Relaxed point defects in InLiSeS15Mg14 (Cm)

Each is one defect in a periodic cell, named by the atoms that it adds and removes. Nearby atoms may have rearranged, and its site needn't be the most stable one. Unless it was free, the lattice is the bulk crystal's, which may come from another functional.

One S vacancy (In4Li4Mg56S59Se4, charge +2), loosely relaxed in r2SCAN:
127
Lattice="8.0376 -8.0418 0.0047 8.0376 8.0418 0.0047 0.0135 0 22.6665" pbc="T T T"
Se 6.119 -3.997 1.402
S 14.071 -0.001 1.438
Se 6.116 3.996 1.401
S 10.023 -4.032 1.45
Se 2.119 0 1.462
Se 10.107 0 1.48
S 10.022 4.031 1.45
Mg 10.023 -5.968 2.94
Mg 10.055 -2.123 2.943
Mg 14.073 -1.934 2.916
Mg 14.073 1.933 2.916
Mg 10.054 2.122 2.944
Mg 10.023 5.967 2.94
Mg 5.995 -2.475 3.355
Mg 5.995 2.475 3.354
S 8.024 -6.004 4.333
S 12.062 -2.015 4.322
S 12.062 2.013 4.322
S 8.024 6.002 4.334
S 3.945 -2.016 4.415
S 8.077 -2.027 4.388
S 3.945 2.015 4.414
S 8.076 2.025 4.388
Mg 8.063 -4.057 5.842
Mg 12.019 -3.973 5.838
Mg 4 0 5.847
Mg 8.054 -0.001 5.821
Mg 12.056 -0.001 5.765
Mg 12.019 3.971 5.838
Mg 8.064 4.054 5.843
Mg 8.039 8.041 5.752
S 14.067 -0.001 7.137
S 6.02 -4.018 7.154
S 10.043 -4.016 7.217
S 1.98 -0.001 7.173
S 6.035 -0.001 7.161
S 10.064 -0.001 7.168
S 6.02 4.017 7.153
S 10.044 4.015 7.217
Mg 2.005 -1.999 8.614
Mg 6.03 -2.013 8.595
Mg 10.05 -1.994 8.619
Mg 14.066 -1.999 8.583
Mg 2.005 1.997 8.613
Mg 6.03 2.011 8.595
Mg 10.05 1.992 8.618
Mg 14.066 1.997 8.583
S 8.026 -6.032 9.975
S 4.024 -2.009 9.973
S 8.034 -2.008 9.978
S 12.067 -2.009 9.977
S 4.024 2.007 9.973
S 8.034 2.007 9.978
S 12.066 2.008 9.977
S 8.026 6.031 9.975
Mg 8.037 -4.023 11.386
Mg 12.061 -4.021 11.388
Mg 4.026 -0.001 11.386
Mg 8.039 -0.001 11.389
Mg 12.061 0 11.388
Mg 16.069 -0.001 11.39
Mg 8.037 4.022 11.386
Mg 12.061 4.02 11.388
S 6.03 -4.022 12.781
S 10.048 -4.021 12.778
S 2.01 0 12.766
S 6.034 0 12.777
S 10.049 0 12.779
S 14.063 0 12.782
S 6.03 4.022 12.781
S 10.048 4.021 12.778
Mg 10.048 -6.035 14.168
Mg 6.039 -2.008 14.166
Mg 10.051 -2.012 14.173
Mg 14.064 -2.006 14.173
Mg 6.039 2.008 14.166
Mg 10.051 2.011 14.173
Mg 14.064 2.005 14.173
Mg 10.049 6.035 14.168
S 8.036 -6.05 15.574
S 4.029 -2.004 15.566
S 8.042 -2.01 15.588
S 12.057 -2.011 15.589
S 4.028 2.005 15.566
S 8.042 2.01 15.589
S 12.057 2.011 15.589
S 8.036 6.05 15.573
Mg 4.043 -4.008 16.942
Mg 8.034 -4.039 16.937
Mg 4.019 0 16.946
Mg 4.043 4.009 16.943
Mg 8.034 4.04 16.936
Mg 8.041 0 16.965
Mg 12.073 0 16.962
Mg 16.069 0 16.988
S 10.052 -4.073 18.343
S 10.052 4.074 18.342
S 6.046 -4.04 18.387
S 2.026 0.001 18.385
S 6.023 0 18.39
S 10.059 0 18.402
S 14.054 0 18.417
S 6.046 4.041 18.387
Mg 10.115 -2.079 19.667
Mg 6.02 -2.022 19.723
Mg 6.019 2.023 19.722
Mg 10.115 2.079 19.665
Mg 10.037 -6.044 19.765
Mg 14.07 -2.007 19.796
Mg 14.07 2.007 19.796
Mg 10.037 6.045 19.765
S 8.086 -2.086 21.125
S 8.085 2.089 21.124
S 8.046 -6.013 21.213
S 4.036 -2.025 21.175
S 12.03 -1.981 21.211
S 4.036 2.027 21.175
S 12.029 1.98 21.211
S 8.046 6.014 21.213
In 8.63 0.001 22.149
Li 3.782 0.001 22.323
Li 8.182 -4.045 22.595
In 12.013 -4.009 22.626
In 0.013 0 22.623
Li 12.207 0 22.61
Li 8.181 4.045 22.595
In 12.012 4.01 22.626

One S vacancy (In4Li4Mg56S59Se4, charge -2), relaxed in r2SCAN:
127
Lattice="8.0376 -8.0418 0.0047 8.0376 8.0418 0.0047 0.0135 0 22.6665" pbc="T T T"
In 4.032 -3.984 0.028
In 0.034 -0.001 0.031
Li 12.02 0 0.01
In 4.031 3.983 0.025
Se 9.853 0 1.334
S 10.032 -4.03 1.446
Se 2.21 -0.001 1.436
S 10.032 4.029 1.446
Se 6.097 -3.802 1.539
S 14.06 0.001 1.468
Se 6.1 3.8 1.543
Mg 10.003 -2.001 2.843
Mg 10.003 2.001 2.843
Mg 6.025 -6.004 2.873
Mg 10.07 -5.958 2.933
Mg 6.025 6.006 2.873
Mg 10.071 5.957 2.934
Mg 5.977 -1.497 3.01
Mg 5.976 1.495 3.012
S 8.025 -6.034 4.315
S 12.042 -1.98 4.287
S 12.042 1.98 4.286
S 8.025 6.033 4.314
S 3.943 -2.074 4.423
S 8.073 -2.069 4.354
S 3.943 2.075 4.423
S 8.073 2.07 4.354
Mg 8.02 0 5.63
Mg 8.039 -4.037 5.73
Mg 12.039 -3.954 5.733
Mg 0.013 -0.001 5.699
Mg 4.03 0 5.677
Mg 12.04 0 5.7
Mg 8.039 4.037 5.73
Mg 12.039 3.954 5.732
S 2.007 0.001 7.15
S 6.038 0 7.135
S 10.033 0 7.133
S 14.063 0 7.136
S 6.021 -4.047 7.158
S 10.039 -4.007 7.184
S 6.021 4.047 7.158
S 10.04 4.007 7.184
Mg 2.02 -2.008 8.533
Mg 6.031 -2.01 8.514
Mg 10.038 -1.99 8.542
Mg 14.069 -1.995 8.55
Mg 2.02 2.008 8.533
Mg 6.031 2.01 8.514
Mg 10.038 1.99 8.542
Mg 14.069 1.995 8.55
S 8.043 -6.034 9.966
S 4.03 -2.011 9.959
S 8.03 -2.007 9.963
S 12.056 -2.003 9.97
S 4.03 2.011 9.96
S 8.03 2.007 9.964
S 12.056 2.003 9.97
S 8.043 6.035 9.966
Mg 4.028 -4.022 11.359
Mg 8.046 -4.018 11.358
Mg 0.013 0 11.359
Mg 4.035 0 11.358
Mg 8.037 0 11.362
Mg 12.062 0 11.376
Mg 4.028 4.022 11.359
Mg 8.046 4.019 11.358
S 6.04 -4.018 12.775
S 10.054 -4.019 12.775
S 2.022 -0.001 12.767
S 6.038 0 12.778
S 10.048 0 12.775
S 14.079 0 12.777
S 6.04 4.017 12.775
S 10.053 4.018 12.775
Mg 6.049 -6.03 14.185
Mg 2.024 -2.01 14.184
Mg 6.051 -2.007 14.196
Mg 10.056 -2.007 14.194
Mg 2.024 2.009 14.183
Mg 6.051 2.006 14.196
Mg 10.057 2.007 14.194
Mg 6.049 6.03 14.185
S 8.055 -6.038 15.586
S 4.034 -2.006 15.575
S 8.057 -2.002 15.6
S 12.075 -2.01 15.574
S 4.034 2.004 15.575
S 8.057 2.001 15.599
S 12.076 2.01 15.575
S 8.055 6.037 15.587
Mg 4.045 -4.019 16.997
Mg 8.07 -4.021 17.017
Mg 0.017 0 17.024
Mg 4.04 -0.001 17.015
Mg 12.094 0 17.005
Mg 4.045 4.018 16.996
Mg 8.071 4.02 17.017
Mg 8.068 0 17.062
S 6.051 -4.045 18.37
S 10.085 -4.038 18.38
S 2.03 0 18.404
S 6.032 -0.001 18.403
S 10.116 0 18.399
S 14.083 -0.001 18.424
S 6.051 4.044 18.369
S 10.085 4.036 18.381
Mg 6.06 -6.017 19.847
Mg 2.029 -2.018 19.837
Mg 6.102 -2.037 19.837
Mg 10.088 -2.019 19.846
Mg 2.028 2.018 19.837
Mg 6.101 2.036 19.837
Mg 10.087 2.018 19.847
Mg 6.061 6.015 19.847
S 8.103 -2.138 21.11
S 8.102 2.138 21.111
S 8.061 -6.026 21.242
S 4.046 -1.999 21.192
S 12.109 -2.022 21.249
S 4.044 1.996 21.192
S 8.063 6.025 21.241
S 12.109 2.023 21.25
Li 8.116 -3.971 22.609
Li 4.363 -0.001 22.602
Li 8.116 3.969 22.609
In 7.333 -0.001 22.662

One S vacancy (In4Li4Mg56S59Se4, charge -1, atomic moments summing to 0.4 μB), relaxed in r2SCAN:
127
Lattice="8.0376 -8.0418 0.0047 8.0376 8.0418 0.0047 0.0135 0 22.6665" pbc="T T T"
In 4.011 -3.994 0.004
In 0.024 -0.001 0
In 4.011 3.993 0.005
In 7.425 -0.001 0.164
S 10.027 -4.026 1.448
Se 2.19 0 1.431
Se 9.942 0 1.355
S 10.027 4.026 1.448
Se 6.098 -3.845 1.508
S 14.073 -0.001 1.463
Se 6.098 3.845 1.508
Mg 6.03 -6.024 2.882
Mg 10.062 -5.963 2.922
Mg 10.031 -2.011 2.858
Mg 10.031 2.011 2.858
Mg 6.03 6.023 2.882
Mg 10.061 5.963 2.922
Mg 6.017 -1.644 2.958
Mg 6.016 1.644 2.958
S 8.034 -6.024 4.311
S 8.057 -2.024 4.329
S 12.052 -1.994 4.294
S 8.056 2.024 4.328
S 12.052 1.994 4.294
S 8.034 6.023 4.311
S 3.991 -2.015 4.36
S 3.99 2.015 4.361
Mg 8.027 -4.019 5.72
Mg 12.059 -3.996 5.711
Mg 0.007 0 5.701
Mg 4.007 0 5.731
Mg 8.049 0 5.696
Mg 12.047 0 5.708
Mg 8.028 4.018 5.72
Mg 12.059 3.996 5.71
S 6.022 -4.031 7.141
S 10.046 -4.014 7.137
S 1.995 0 7.149
S 6.037 0 7.132
S 10.051 0 7.141
S 14.066 0 7.126
S 6.022 4.031 7.141
S 10.047 4.014 7.137
Mg 10.049 -6.024 8.541
Mg 6.031 -2.01 8.532
Mg 10.049 -2.008 8.542
Mg 14.069 -2.002 8.544
Mg 6.032 2.01 8.532
Mg 10.049 2.008 8.542
Mg 14.069 2.002 8.544
Mg 10.049 6.024 8.542
S 8.039 -6.029 9.958
S 4.024 -2.011 9.952
S 8.039 -2.009 9.955
S 12.06 -2.009 9.961
S 4.024 2.011 9.952
S 8.038 2.009 9.955
S 12.06 2.009 9.961
S 8.039 6.029 9.958
Mg 4.031 -4.021 11.364
Mg 8.046 -4.018 11.365
Mg 0.011 0 11.359
Mg 4.031 0 11.361
Mg 8.044 0 11.365
Mg 12.066 0 11.371
Mg 4.03 4.021 11.364
Mg 8.046 4.018 11.365
S 6.04 -4.019 12.778
S 10.056 -4.019 12.776
S 2.021 0 12.769
S 6.038 0 12.778
S 10.054 0 12.775
S 14.079 0 12.78
S 6.04 4.018 12.778
S 10.057 4.019 12.776
Mg 6.047 -6.031 14.19
Mg 2.026 -2.01 14.184
Mg 6.047 -2.009 14.198
Mg 10.061 -2.008 14.193
Mg 2.026 2.01 14.184
Mg 6.047 2.009 14.198
Mg 10.061 2.007 14.193
Mg 6.048 6.03 14.19
S 8.057 -6.036 15.595
S 4.031 -2.017 15.591
S 8.058 -2.004 15.601
S 12.074 -2.01 15.591
S 4.031 2.016 15.591
S 8.057 2.003 15.601
S 12.074 2.009 15.591
S 8.057 6.036 15.595
Mg 8.07 -4.021 17.011
Mg 12.069 -4.015 17.021
Mg 0.015 0 17.018
Mg 4.037 -0.001 17.002
Mg 8.064 0 17.044
Mg 12.085 0 17.012
Mg 8.07 4.02 17.011
Mg 12.069 4.014 17.021
S 6.055 -4.038 18.386
S 10.064 -4.013 18.423
S 2.031 -0.001 18.407
S 6.028 -0.001 18.401
S 10.097 0 18.413
S 14.081 -0.001 18.432
S 6.055 4.037 18.386
S 10.064 4.012 18.423
Mg 6.051 -6.018 19.837
Mg 2.024 -2.013 19.824
Mg 6.091 -2.03 19.818
Mg 2.024 2.012 19.824
Mg 6.091 2.029 19.818
Mg 6.051 6.017 19.837
Mg 10.042 -1.989 19.874
Mg 10.042 1.989 19.875
S 8.058 -6.015 21.24
S 4.044 -1.995 21.192
S 8.047 -2.032 21.193
S 12.092 -2.017 21.245
S 4.044 1.996 21.192
S 8.047 2.03 21.194
S 12.092 2.016 21.245
S 8.058 6.013 21.24
Li 8.12 -3.959 22.597
Li 4.271 0 22.555
Li 8.12 3.957 22.597
Li 12.078 0 22.654

One Se vacancy (In4Li4Mg56S60Se3, charge +2), loosely relaxed in r2SCAN:
127
Lattice="8.0376 -8.0418 0.0047 8.0376 8.0418 0.0047 0.0135 0 22.6665" pbc="T T T"
Se 6.133 -4.013 1.435
S 10.036 -4.03 1.44
Se 10.11 -0.001 1.417
Se 6.13 4.014 1.433
S 10.037 4.027 1.44
S 5.999 0.001 1.472
S 14.071 0.002 1.468
Mg 6.076 -1.957 2.935
Mg 10.059 -2.032 2.924
Mg 14.072 -1.996 2.939
Mg 6.077 1.959 2.935
Mg 10.059 2.03 2.924
Mg 14.073 1.997 2.942
Mg 10.097 -5.554 3.26
Mg 10.096 5.552 3.259
S 8.043 -6.039 4.345
S 8.068 -2.038 4.336
S 12.071 -2.012 4.324
S 8.068 2.038 4.336
S 12.071 2.013 4.325
S 8.042 6.039 4.343
S 4.08 -1.993 4.365
S 4.082 1.993 4.366
Mg 4.078 -4.047 5.801
Mg 8.024 -4.007 5.813
Mg 0.026 0 5.804
Mg 4.032 -0.001 5.83
Mg 8.072 0 5.755
Mg 12.059 0 5.768
Mg 4.079 4.048 5.801
Mg 8.024 4.008 5.812
S 10.071 -4.031 7.129
S 6.064 0 7.15
S 10.062 0 7.15
S 14.074 0 7.146
S 10.071 4.032 7.13
S 6.046 -4.025 7.193
S 2.021 0 7.171
S 6.047 4.026 7.193
Mg 10.059 -6.022 8.594
Mg 2.022 -2.019 8.59
Mg 6.045 -1.997 8.598
Mg 10.06 -2.013 8.572
Mg 14.074 -1.993 8.604
Mg 6.045 1.998 8.598
Mg 10.059 2.013 8.571
Mg 14.074 1.993 8.603
S 8.048 -6.031 9.97
S 4.029 -2.01 9.968
S 8.058 -2.012 9.966
S 12.059 -2.011 9.969
S 4.029 2.01 9.968
S 8.058 2.012 9.965
S 12.059 2.011 9.969
S 8.049 6.031 9.97
Mg 8.045 -4.019 11.382
Mg 12.062 -4.02 11.386
Mg 0.006 0 11.378
Mg 4.022 0 11.382
Mg 8.053 0 11.378
Mg 12.059 0 11.381
Mg 8.045 4.019 11.383
Mg 12.063 4.02 11.386
S 6.035 -4.021 12.776
S 10.052 -4.018 12.783
S 2.01 0 12.774
S 6.037 0 12.769
S 10.056 0 12.778
S 14.069 0 12.78
S 6.035 4.021 12.776
S 10.052 4.018 12.783
Mg 10.042 -6.032 14.171
Mg 6.035 -2.007 14.169
Mg 10.054 -2.004 14.176
Mg 14.07 -2.012 14.176
Mg 6.035 2.008 14.169
Mg 10.054 2.004 14.177
Mg 14.069 2.012 14.177
Mg 10.042 6.033 14.171
S 8.036 -6.03 15.595
S 4.015 -2.007 15.571
S 8.043 -1.994 15.584
S 12.063 -2.011 15.594
S 4.015 2.008 15.572
S 8.043 1.994 15.585
S 12.062 2.012 15.595
S 8.037 6.031 15.595
Mg 4.029 0 16.949
Mg 8.048 -4.003 16.953
Mg 12.035 -4.031 16.959
Mg 8.035 0 16.995
Mg 12.056 0 16.971
Mg 16.071 0 16.977
Mg 8.047 4.004 16.953
Mg 12.034 4.032 16.959
S 6.024 -3.968 18.355
S 10.035 -4.01 18.413
S 2.019 0 18.382
S 6.005 0 18.414
S 10.062 0.001 18.407
S 14.062 0 18.431
S 6.024 3.97 18.358
S 10.034 4.011 18.413
Mg 5.976 -5.957 19.691
Mg 2.028 -2.002 19.737
Mg 2.026 2.003 19.736
Mg 5.975 5.959 19.694
Mg 6.015 -2.006 19.789
Mg 10.041 -1.994 19.795
Mg 6.015 2.006 19.789
Mg 10.041 1.995 19.795
S 8.009 -5.967 21.163
S 3.981 -1.992 21.228
S 8.024 -2.027 21.212
S 12.078 -1.984 21.213
S 3.981 1.992 21.227
S 8.024 2.029 21.212
S 12.079 1.98 21.211
S 8.011 5.969 21.163
In 15.516 0.004 22.215
Li 4.385 0 22.433
Li 8.137 -3.988 22.607
In 12.073 -4.007 22.63
In 8.01 0.001 22.623
Li 12.102 -0.001 22.607
Li 8.136 3.989 22.608
In 12.073 4.005 22.628

One Se vacancy (In4Li4Mg56S60Se3, charge -2), relaxed in r2SCAN:
127
Lattice="8.0376 -8.0418 0.0047 8.0376 8.0418 0.0047 0.0135 0 22.6665" pbc="T T T"
In 12 -4.069 0.035
In 0.639 -0.009 0.026
In 7.96 -0.003 0.038
In 11.999 4.067 0.034
Li 3.75 -0.002 0.093
Se 6.117 -4.007 1.432
S 14.266 0.001 1.405
Se 6.12 4.009 1.432
S 10.046 -4.249 1.542
S 5.905 0.001 1.455
Se 10.126 0.002 1.463
S 10.047 4.252 1.539
Mg 10.072 -2.172 2.875
Mg 6.021 -1.96 2.931
Mg 14.131 -1.898 2.858
Mg 2.102 -1.521 2.906
Mg 2.105 1.532 2.91
Mg 14.132 1.901 2.858
Mg 6.021 1.962 2.931
Mg 10.07 2.177 2.875
S 8.059 -6.001 4.321
S 8.07 -2.013 4.314
S 12.087 -1.988 4.291
S 8.069 2.019 4.314
S 12.087 1.994 4.289
S 8.059 6.009 4.321
S 4.094 -2.047 4.406
S 4.096 2.055 4.409
Mg 0.048 0.004 5.64
Mg 8.044 -4.025 5.705
Mg 12.103 -3.97 5.721
Mg 4.014 0.003 5.692
Mg 8.069 0.003 5.696
Mg 12.062 0.004 5.691
Mg 8.045 4.032 5.704
Mg 12.102 3.977 5.718
S 10.067 -3.999 7.14
S 2.015 0.003 7.15
S 6.056 0.003 7.137
S 10.065 0.003 7.147
S 14.086 0.004 7.117
S 10.067 4.005 7.14
S 6.055 -4.033 7.173
S 6.057 4.041 7.173
Mg 10.055 -6.021 8.519
Mg 6.033 -2.004 8.526
Mg 10.054 -2.005 8.54
Mg 14.082 -1.983 8.537
Mg 6.034 2.011 8.526
Mg 10.054 2.012 8.54
Mg 14.081 1.99 8.536
Mg 10.055 6.027 8.519
S 8.05 -6.031 9.96
S 4.022 -2.01 9.955
S 8.042 -2.007 9.961
S 12.066 -2.003 9.966
S 4.022 2.013 9.955
S 8.042 2.011 9.962
S 12.065 2.007 9.966
S 8.05 6.036 9.96
Mg 8.045 -8.04 11.359
Mg 8.036 -4.021 11.358
Mg 12.057 -4.019 11.364
Mg 4.011 0.002 11.356
Mg 8.036 0.002 11.361
Mg 12.058 0.002 11.373
Mg 8.037 4.025 11.358
Mg 12.056 4.023 11.365
S 6.029 -4.023 12.773
S 10.042 -4.025 12.777
S 2.004 0 12.775
S 6.024 0 12.767
S 10.042 0 12.775
S 14.072 0 12.778
S 6.029 4.023 12.773
S 10.041 4.025 12.778
Mg 10.03 -6.036 14.201
Mg 6.025 -2.01 14.186
Mg 10.033 -2.011 14.19
Mg 14.066 -2.009 14.199
Mg 6.024 2.009 14.186
Mg 10.033 2.011 14.191
Mg 14.066 2.007 14.198
Mg 10.031 6.035 14.202
S 8.024 -6.039 15.606
S 4.012 -2.009 15.573
S 8.027 -2.005 15.592
S 12.045 -2.011 15.576
S 4.011 2.003 15.573
S 8.026 2 15.592
S 12.046 2.006 15.577
S 8.024 6.035 15.606
Mg 8.017 -4.019 17.028
Mg 12.033 -4.026 17.001
Mg 4.012 -0.003 17.012
Mg 8.02 -0.002 17.038
Mg 12.035 -0.002 17.009
Mg 8.017 4.014 17.028
Mg 12.035 4.021 17.003
Mg 16.047 -0.002 17.071
S 5.992 -3.992 18.38
S 10.035 -4.002 18.387
S 2.016 -0.003 18.39
S 6.007 -0.004 18.422
S 10.038 -0.004 18.415
S 14.005 -0.002 18.417
S 5.99 3.984 18.378
S 10.036 3.994 18.385
Mg 9.984 -6.025 19.841
Mg 14.031 -2.046 19.843
Mg 14.033 2.039 19.849
Mg 9.984 6.017 19.839
Mg 5.997 -2.021 19.864
Mg 10.021 -2.015 19.853
Mg 5.997 2.014 19.863
Mg 10.022 2.008 19.853
S 7.982 -5.903 21.11
S 7.98 5.891 21.104
S 3.977 -1.963 21.23
S 8.014 -2.018 21.241
S 12.012 -2.032 21.25
S 3.977 1.959 21.232
S 8.014 2.011 21.239
S 12.011 2.028 21.252
Li 8.177 -4.079 22.608
Li 8.178 4.071 22.606
Li 12.305 -0.002 22.666

One Se vacancy (In4Li4Mg56S60Se3, charge -1, atomic moments summing to 0.4 μB), relaxed in r2SCAN:
127
Lattice="8.0376 -8.0418 0.0047 8.0376 8.0418 0.0047 0.0135 0 22.6665" pbc="T T T"
In 12.02 -4.053 0.013
Li 3.897 -0.001 0.003
In 7.968 -0.001 0.008
In 12.019 4.052 0.013
In 0.521 -0.004 0.224
Se 6.122 -4.011 1.431
S 14.175 0.001 1.421
Se 6.123 4.013 1.431
S 10.047 -4.208 1.51
S 5.926 0.001 1.451
Se 10.109 0.001 1.454
S 10.047 4.209 1.51
Mg 10.064 -2.151 2.881
Mg 6.033 -1.959 2.922
Mg 14.095 -1.91 2.873
Mg 2.047 -1.685 2.864
Mg 2.049 1.691 2.869
Mg 14.096 1.912 2.873
Mg 6.033 1.962 2.922
Mg 10.064 2.153 2.881
S 8.064 -6.036 4.296
S 4.046 -1.998 4.335
S 8.062 -2.022 4.308
S 12.073 -2.001 4.297
S 4.048 2.003 4.337
S 8.062 2.026 4.309
S 12.073 2.004 4.297
S 8.064 6.04 4.295
Mg 4.046 -4.026 5.692
Mg 8.055 -4.039 5.699
Mg 0.03 0.002 5.686
Mg 4.027 0.002 5.724
Mg 8.073 0.002 5.699
Mg 12.058 0.002 5.702
Mg 4.047 4.031 5.694
Mg 8.056 4.043 5.699
S 6.048 -4.026 7.129
S 10.068 -4.017 7.123
S 2.017 0.002 7.143
S 6.059 0.002 7.126
S 10.063 0.002 7.138
S 14.079 0.001 7.117
S 6.049 4.03 7.129
S 10.068 4.021 7.123
Mg 10.057 -6.024 8.535
Mg 2.019 -2.015 8.53
Mg 6.042 -2.011 8.528
Mg 10.057 -2.013 8.535
Mg 14.075 -2.001 8.533
Mg 6.042 2.014 8.527
Mg 10.057 2.017 8.534
Mg 14.075 2.004 8.532
S 4.029 -2.011 9.948
S 4.03 2.013 9.948
S 8.044 -6.031 9.951
S 8.047 -2.012 9.952
S 12.065 -2.009 9.955
S 8.047 2.014 9.952
S 12.065 2.011 9.955
S 8.044 6.033 9.951
Mg 8.038 -4.023 11.363
Mg 12.057 -4.02 11.367
Mg 4.018 0.001 11.359
Mg 8.038 0.001 11.359
Mg 12.055 0.001 11.367
Mg 16.078 0.001 11.367
Mg 8.038 4.024 11.363
Mg 12.057 4.022 11.367
S 6.028 -4.023 12.775
S 10.044 -4.022 12.779
S 2.008 0 12.775
S 6.028 0 12.771
S 10.043 0 12.777
S 14.065 0 12.778
S 6.028 4.022 12.775
S 10.044 4.022 12.779
Mg 10.035 -6.032 14.201
Mg 6.021 -2.011 14.188
Mg 10.037 -2.011 14.196
Mg 14.059 -2.009 14.197
Mg 6.022 2.01 14.188
Mg 10.037 2.01 14.196
Mg 14.059 2.008 14.197
Mg 10.035 6.032 14.201
S 8.023 -6.036 15.606
S 4.013 -2.019 15.591
S 8.025 -2.007 15.6
S 12.047 -2.012 15.597
S 4.013 2.017 15.591
S 8.025 2.005 15.6
S 12.047 2.009 15.597
S 8.023 6.034 15.606
Mg 8.017 -4.021 17.022
Mg 12.044 -4.018 17.027
Mg 4.013 -0.001 17.001
Mg 8.021 -0.001 17.03
Mg 12.046 -0.001 17.018
Mg 16.049 -0.001 17.049
Mg 8.017 4.018 17.022
Mg 12.046 4.015 17.028
S 6.014 -4.022 18.425
S 10.027 -4.012 18.411
S 2.015 -0.002 18.389
S 6.006 -0.002 18.425
S 10.04 -0.001 18.421
S 14.027 -0.001 18.435
S 6.013 4.018 18.423
S 10.028 4.008 18.41
Mg 9.99 -6.036 19.831
Mg 6.002 -2.017 19.846
Mg 10.027 -2.01 19.843
Mg 6.001 2.014 19.846
Mg 10.028 2.007 19.843
Mg 9.99 6.032 19.83
Mg 6.045 -6.036 19.881
Mg 6.044 6.032 19.878
S 8.038 -6.025 21.213
S 3.981 -1.967 21.228
S 8.015 -2.026 21.239
S 12.026 -2.023 21.246
S 3.981 1.966 21.229
S 8.014 2.024 21.238
S 12.026 2.022 21.246
S 8.036 6.019 21.21
Li 8.172 -4.085 22.593
Li 12.252 -0.001 22.643
Li 8.172 4.081 22.592

One Li vacancy (In4Li3Mg56S60Se4, charge -1), relaxed in r2SCAN:
127
Lattice="8.0376 -8.0418 0.0047 8.0376 8.0418 0.0047 0.0135 0 22.6665" pbc="T T T"
In 0.044 0.003 0.016
In 7.946 0.002 0.021
Se 6.106 -4.023 1.438
Se 2.195 0.002 1.358
Se 10.123 0.002 1.432
Se 6.105 4.027 1.438
S 10.031 -4.02 1.459
S 5.98 0.002 1.461
S 14.067 0.002 1.454
S 10.029 4.025 1.459
Mg 10.055 -2.065 2.907
Mg 2.029 -2.014 2.863
Mg 14.076 -1.952 2.91
Mg 6.034 -1.931 2.891
Mg 6.035 1.935 2.891
Mg 2.028 2.019 2.864
Mg 14.076 1.956 2.911
Mg 10.055 2.07 2.907
S 8.056 -6.026 4.321
S 4.025 -1.998 4.332
S 8.047 -2.022 4.334
S 12.066 -1.996 4.339
S 4.025 2.002 4.331
S 8.047 2.027 4.334
S 12.066 2 4.338
S 8.057 6.03 4.32
Mg 4.037 -4.013 5.71
Mg 8.041 -4.027 5.727
Mg 0.022 0.002 5.708
Mg 4.018 0.002 5.728
Mg 8.056 0.002 5.712
Mg 12.055 0.002 5.743
Mg 4.037 4.017 5.71
Mg 8.041 4.031 5.727
S 10.06 -4.021 7.143
S 6.041 0.001 7.14
S 14.082 0.001 7.145
S 10.059 4.023 7.143
S 6.035 -4.022 7.151
S 2.012 0.001 7.155
S 10.049 0.001 7.16
S 6.035 4.025 7.151
Mg 6.036 -6.034 8.547
Mg 2.017 -2.013 8.546
Mg 6.035 -2.007 8.544
Mg 6.036 2.009 8.544
Mg 10.054 -6.027 8.551
Mg 10.053 -2.015 8.551
Mg 14.073 -2.006 8.552
Mg 10.053 2.017 8.55
S 8.043 -6.03 9.966
S 4.026 -2.009 9.962
S 8.042 -2.01 9.965
S 12.062 -2.009 9.967
S 4.026 2.011 9.962
S 8.042 2.012 9.965
S 12.062 2.011 9.967
S 8.043 6.032 9.966
Mg 8.042 -8.041 11.375
Mg 4.023 -4.02 11.371
Mg 8.04 -4.02 11.374
Mg 12.061 -4.02 11.376
Mg 4.022 0.001 11.371
Mg 8.041 0.001 11.374
Mg 12.059 0.001 11.376
Mg 8.04 4.022 11.374
S 6.031 -4.019 12.779
S 10.05 -4.021 12.781
S 2.013 0.001 12.778
S 6.03 0.001 12.779
S 10.05 0.001 12.782
S 14.068 0.001 12.784
S 6.031 4.021 12.779
S 10.05 4.022 12.781
Mg 10.049 -6.031 14.201
Mg 6.028 -2.009 14.198
Mg 10.048 -2.01 14.199
Mg 14.068 -2.011 14.201
Mg 6.028 2.011 14.198
Mg 10.048 2.012 14.2
Mg 14.068 2.013 14.201
Mg 10.048 6.032 14.201
S 8.037 -6.032 15.595
S 4.018 -2.015 15.594
S 8.038 -2.005 15.595
S 12.057 -2.017 15.597
S 4.019 2.017 15.594
S 8.038 2.007 15.595
S 12.057 2.019 15.598
S 8.037 6.035 15.596
Mg 8.038 -4.018 17.014
Mg 12.052 -4.021 17.039
Mg 4.021 0.001 17.013
Mg 8.027 0.001 17.031
Mg 12.058 0.001 17.006
Mg 16.075 0.002 17.034
Mg 8.038 4.02 17.015
Mg 12.052 4.024 17.039
S 6.037 -4.016 18.408
S 10.032 -4.016 18.418
S 2.016 0.002 18.395
S 6.016 0.002 18.412
S 10.057 0.002 18.399
S 14.051 0.001 18.413
S 6.037 4.019 18.408
S 10.032 4.021 18.419
Mg 2.029 -1.998 19.846
Mg 10.041 -1.997 19.836
Mg 14.061 -2.016 19.837
Mg 2.027 2.002 19.845
Mg 10.041 2.002 19.836
Mg 14.06 2.018 19.836
Mg 5.995 -2.009 19.856
Mg 5.994 2.012 19.857
S 8.029 -6.023 21.213
S 4.008 -1.98 21.219
S 8.033 -2.013 21.217
S 12.051 -1.995 21.223
S 4.006 1.984 21.218
S 8.032 2.017 21.216
S 12.051 2 21.223
S 8.03 6.028 21.213
In 4.001 -3.971 22.623
Li 8.143 -4.019 22.601
Li 12.172 0.002 22.608
In 4.001 3.975 22.623
Li 8.143 4.024 22.6
